Relaxed structures: Rh(111) on Zr-ended CaZrO3(010) (orthorhombic perovskite structure)

The metal film is strained to fit the substrate, and the learned potential PET-MAD placed it. DFT then relaxed the substrate's upper half and the film's two nearest planes, with the rest of the film rigid.

The interface (24 Ca, 72 O, 60 Rh and 24 Zr atoms), relaxed in r2SCAN+rVV10:
180
Lattice="5.5648 5.7553 0 -11.1295 5.7553 0 0 0 33.9744" pbc="T T F"
O -2.242 2.582 5.5
O -6.106 5.46 5.5
O -0.542 5.46 5.5
O 5.023 5.46 5.5
O -7.806 8.337 5.5
O -2.242 8.337 5.5
Ca -5.7 3.235 5.663
Ca -0.135 3.235 5.663
Ca -8.213 6.112 5.663
Ca -2.648 6.112 5.663
Ca 2.917 6.112 5.663
Ca -5.7 8.99 5.663
O 1.04 1.773 7.01
O -3.823 4.651 7.01
O 1.742 4.65 7.01
O -4.525 7.528 7.01
O 1.04 7.528 7.01
O -3.823 10.406 7.01
Zr -2.801 2.894 7.43
Zr 2.763 2.894 7.43
Zr -11.111 5.772 7.43
Zr -5.546 5.772 7.43
Zr 0.019 5.772 7.43
Zr -2.801 8.65 7.43
O -1.744 1.076 7.862
O -6.604 3.954 7.862
O -1.039 3.954 7.862
O -7.308 6.832 7.862
O -1.744 6.832 7.862
O -6.604 9.709 7.862
Ca -0.068 2.574 9.476
O -3.382 3.121 9.471
O 2.183 3.121 9.471
Ca -8.279 5.451 9.477
Ca -2.714 5.451 9.477
Ca 2.85 5.451 9.477
O -10.53 5.999 9.471
O -4.966 5.999 9.471
O 0.599 5.999 9.471
Ca -5.633 8.329 9.476
Ca -0.068 8.329 9.476
O -3.382 8.876 9.471
O -1.686 1.15 11
O -6.661 4.028 11
O -1.097 4.028 11
O -7.251 6.906 11
O -1.686 6.906 11
O -6.661 9.783 11
Zr -2.786 2.876 11.458
Zr 2.779 2.876 11.458
Zr -11.126 5.753 11.459
Zr -5.561 5.753 11.459
Zr 0.003 5.753 11.459
Zr -2.786 8.631 11.458
O 1.096 1.729 11.929
O -3.878 4.607 11.929
O 1.687 4.607 11.929
O -4.469 7.484 11.929
O 1.096 7.484 11.929
O -3.878 10.362 11.929
O -2.17 2.642 13.461
Ca -5.492 3.184 13.464
Ca 0.082 3.182 13.47
O -6.172 5.529 13.474
O -0.596 5.518 13.467
O 4.959 5.507 13.468
Ca -8.431 6.05 13.458
Ca -2.856 6.064 13.471
Ca 2.706 6.059 13.469
O -7.749 8.389 13.481
O -2.184 8.402 13.469
Ca -5.483 8.93 13.463
O 1.1 1.723 15.015
O -3.887 4.611 15.004
O 1.694 4.61 15.029
O -4.472 7.49 15.014
O 1.104 7.492 14.997
O -3.889 10.355 14.99
Zr -2.772 2.892 15.443
Zr -5.57 5.77 15.458
Zr -0.006 5.774 15.452
Zr 5.56 5.751 15.453
Zr -8.344 8.633 15.461
Zr -2.779 8.645 15.466
O -1.683 1.152 15.896
O -6.662 4.039 15.916
O -1.084 4.034 15.904
O -1.696 6.902 15.888
O -6.671 9.782 15.935
O -7.245 6.918 15.966
Ca -0.113 2.571 17.46
O -3.357 3.136 17.458
O 2.125 3.101 17.504
Ca -8.249 5.487 17.522
Ca -2.681 5.469 17.488
Ca 2.85 5.47 17.455
O -10.512 5.968 17.474
O -4.938 5.998 17.487
O 0.626 6.042 17.463
Ca -5.649 8.358 17.502
Ca -0.052 8.38 17.482
O -3.396 8.883 17.481
O -1.622 1.258 18.841
O -1.589 7.031 18.824
O -1.092 4.132 18.919
O -6.745 4.174 18.884
O -6.799 9.88 18.878
O -7.134 7.041 19.002
Zr -2.755 2.866 19.416
Zr 2.753 2.868 19.431
Zr -5.515 5.707 19.438
Zr 5.503 5.714 19.398
Zr 0.002 5.783 19.404
Zr -2.729 8.595 19.421
O -3.657 4.747 19.773
O 1.769 4.814 19.84
O 0.957 7.751 19.756
O -3.956 10.308 19.832
O 1.024 1.723 19.858
O -4.401 7.471 19.896
Rh -4.75 2.494 21.806
Rh -3.03 4.647 21.795
Rh 0.485 1.228 21.874
Rh 1.623 5.624 21.851
Rh -3.697 7.273 21.886
Rh -4.344 10.025 21.863
Rh -2.123 1.862 21.998
Rh -0.346 3.789 21.953
Rh 4.183 4.952 21.993
Rh -8.057 6.125 21.992
Rh -1.096 6.476 21.985
Rh -6.235 8.038 21.975
Rh -1.728 9.184 22.013
Rh 2.338 3.067 22.103
Rh -5.552 5.341 22.09
Rh -1.024 0.729 24.105
Rh -1.848 3.451 24.074
Rh -4.4 4.112 24.086
Rh 0.033 5.342 24.087
Rh -9.61 5.744 24.091
Rh -2.607 6.098 24.069
Rh 1.888 7.217 24.06
Rh -7.722 7.641 24.134
Rh -0.696 8.002 24.111
Rh -3.292 8.777 24.084
Rh -5.851 9.567 24.093
Rh 0.751 2.692 24.154
Rh 2.649 4.6 24.165
Rh -7.031 4.969 24.172
Rh -5.152 6.886 24.152
Rh -0.732 2.276 26.237
Rh -3.329 3.044 26.237
Rh -5.926 3.811 26.237
Rh 1.123 4.195 26.237
Rh -8.523 4.579 26.237
Rh -1.474 4.962 26.237
Rh -4.071 5.73 26.237
Rh 2.978 6.113 26.237
Rh -6.668 6.497 26.237
Rh 0.381 6.881 26.237
Rh -9.265 7.264 26.237
Rh -2.216 7.648 26.237
Rh -4.813 8.415 26.237
Rh -7.41 9.183 26.237
Rh -5.555 11.101 26.237
Rh 0.381 1.125 28.424
Rh -2.216 1.893 28.424
Rh -4.813 2.66 28.424
Rh 2.236 3.044 28.424
Rh -0.361 3.811 28.424
Rh -2.958 4.579 28.424
Rh 4.091 4.962 28.424
Rh -5.555 5.346 28.424
Rh 1.494 5.73 28.424
Rh -8.152 6.113 28.424
Rh -1.103 6.497 28.424
Rh -3.7 7.264 28.424
Rh -6.297 8.032 28.424
Rh -1.845 9.183 28.424
Rh -4.442 9.95 28.424

The substrate's slab alone (24 Ca, 72 O and 24 Zr atoms), relaxed in r2SCAN+rVV10:
120
Lattice="5.5648 5.7553 0 -11.1295 5.7553 0 0 0 33.9744" pbc="T T F"
O -2.242 2.582 5.5
O -6.106 5.46 5.5
O -0.542 5.46 5.5
O 5.023 5.46 5.5
O -7.806 8.337 5.5
O -2.242 8.337 5.5
Ca -5.7 3.235 5.663
Ca -0.135 3.235 5.663
Ca -8.213 6.112 5.663
Ca -2.648 6.112 5.663
Ca 2.917 6.112 5.663
Ca -5.7 8.99 5.663
O 1.04 1.773 7.01
O -3.823 4.651 7.01
O 1.742 4.65 7.01
O -4.525 7.528 7.01
O 1.04 7.528 7.01
O -3.823 10.406 7.01
Zr -2.801 2.894 7.43
Zr 2.763 2.894 7.43
Zr -11.111 5.772 7.43
Zr -5.546 5.772 7.43
Zr 0.019 5.772 7.43
Zr -2.801 8.65 7.43
O -1.744 1.076 7.862
O -6.604 3.954 7.863
O -1.039 3.954 7.863
O -7.308 6.832 7.862
O -1.744 6.832 7.862
O -6.604 9.709 7.863
Ca -0.068 2.574 9.476
O -3.382 3.121 9.471
O 2.183 3.121 9.471
Ca -8.279 5.451 9.477
Ca -2.714 5.451 9.477
Ca 2.85 5.451 9.477
O -10.53 5.999 9.471
O -4.966 5.999 9.471
O 0.599 5.999 9.471
Ca -5.633 8.329 9.476
Ca -0.068 8.329 9.476
O -3.382 8.876 9.471
O -1.686 1.15 11
O -6.661 4.028 11
O -1.097 4.028 11
O -7.251 6.906 11
O -1.686 6.906 11
O -6.661 9.783 11
Zr -2.786 2.876 11.458
Zr 2.779 2.876 11.458
Zr -11.126 5.753 11.459
Zr -5.561 5.753 11.459
Zr 0.003 5.753 11.459
Zr -2.786 8.631 11.458
O 1.096 1.729 11.929
O -3.878 4.607 11.929
O 1.687 4.607 11.929
O -4.469 7.484 11.929
O 1.096 7.484 11.929
O -3.878 10.362 11.929
O -2.177 2.635 13.465
Ca -5.488 3.178 13.465
Ca 0.076 3.178 13.465
O -6.17 5.513 13.465
O -0.605 5.513 13.465
O 4.96 5.513 13.465
Ca -8.423 6.055 13.465
Ca -2.859 6.055 13.465
Ca 2.706 6.055 13.465
O -7.742 8.391 13.465
O -2.178 8.391 13.465
Ca -5.489 8.933 13.465
O 1.128 1.696 14.967
O -3.911 4.574 14.966
O 1.654 4.574 14.966
O -4.436 7.452 14.967
O 1.128 7.452 14.967
O -3.911 10.329 14.966
Zr -0.002 0.015 15.444
Zr -2.78 2.892 15.444
Zr 2.785 2.892 15.444
Zr -5.567 5.77 15.444
Zr -0.002 5.77 15.444
Zr -2.78 8.648 15.444
O -1.665 1.172 15.947
O -6.682 4.049 15.948
O -1.117 4.049 15.948
O -7.23 6.927 15.947
O -1.665 6.927 15.947
O -6.682 9.805 15.948
O -3.417 3.099 17.46
O 2.148 3.099 17.46
O -10.495 5.977 17.46
O -4.93 5.977 17.46
O 0.634 5.977 17.46
O -3.417 8.854 17.46
Ca -0.157 2.624 17.583
Ca -8.19 5.502 17.583
Ca -2.625 5.502 17.583
Ca 2.939 5.502 17.583
Ca -5.721 8.379 17.583
Ca -0.157 8.379 17.583
O -1.581 1.303 19.013
O -6.766 4.181 19.013
O -1.201 4.181 19.013
O -7.146 7.059 19.013
O -1.581 7.059 19.013
O -6.766 9.936 19.013
Zr -2.911 2.866 19.369
Zr 2.654 2.866 19.369
Zr -11.001 5.743 19.369
Zr -5.436 5.743 19.369
Zr 0.129 5.743 19.369
Zr -2.911 8.621 19.369
O 1.073 1.756 19.832
O -3.855 4.634 19.832
O 1.709 4.634 19.832
O -4.492 7.511 19.832
O 1.073 7.511 19.832
O -3.855 10.389 19.832

The strained film alone (60 Rh atoms), relaxed in r2SCAN+rVV10:
60
Lattice="5.5648 5.7553 0 -11.1295 5.7553 0 0 0 33.9744" pbc="T T F"
Rh 0.63 1.41 22.212
Rh -1.967 2.178 22.212
Rh -4.564 2.945 22.212
Rh 2.485 3.329 22.212
Rh -7.161 3.712 22.212
Rh -0.112 4.096 22.212
Rh -2.709 4.863 22.212
Rh 4.34 5.247 22.212
Rh -5.306 5.631 22.212
Rh 1.743 6.014 22.212
Rh -7.903 6.398 22.212
Rh -0.854 6.782 22.212
Rh -3.451 7.549 22.212
Rh -6.048 8.316 22.212
Rh -4.193 10.235 22.212
Rh -0.885 1.019 24.349
Rh 0.97 2.938 24.349
Rh -1.627 3.705 24.349
Rh -4.224 4.472 24.349
Rh 2.825 4.856 24.349
Rh -6.821 5.24 24.349
Rh 0.228 5.623 24.349
Rh -9.417 6.007 24.349
Rh -2.369 6.391 24.349
Rh -4.966 7.158 24.349
Rh 2.083 7.542 24.349
Rh -7.563 7.926 24.349
Rh -0.514 8.309 24.349
Rh -3.111 9.077 24.349
Rh -5.708 9.844 24.349
Rh -0.544 2.559 26.466
Rh -3.141 3.327 26.466
Rh -5.738 4.094 26.466
Rh 1.311 4.478 26.466
Rh -8.335 4.862 26.466
Rh -1.286 5.245 26.466
Rh -3.883 6.013 26.466
Rh 3.166 6.396 26.466
Rh -6.48 6.78 26.466
Rh 0.569 7.164 26.466
Rh -9.077 7.547 26.466
Rh -2.028 7.931 26.466
Rh -4.625 8.698 26.466
Rh -7.222 9.466 26.466
Rh -5.367 11.384 26.466
Rh 0.569 1.408 28.653
Rh -2.028 2.176 28.653
Rh -4.625 2.943 28.653
Rh 2.424 3.327 28.653
Rh -0.173 4.094 28.653
Rh -2.77 4.862 28.653
Rh 4.279 5.245 28.653
Rh -5.367 5.629 28.653
Rh 1.682 6.013 28.653
Rh -7.964 6.396 28.653
Rh -0.915 6.78 28.653
Rh -3.512 7.547 28.653
Rh -6.109 8.315 28.653
Rh -1.657 9.466 28.653
Rh -4.254 10.233 28.653
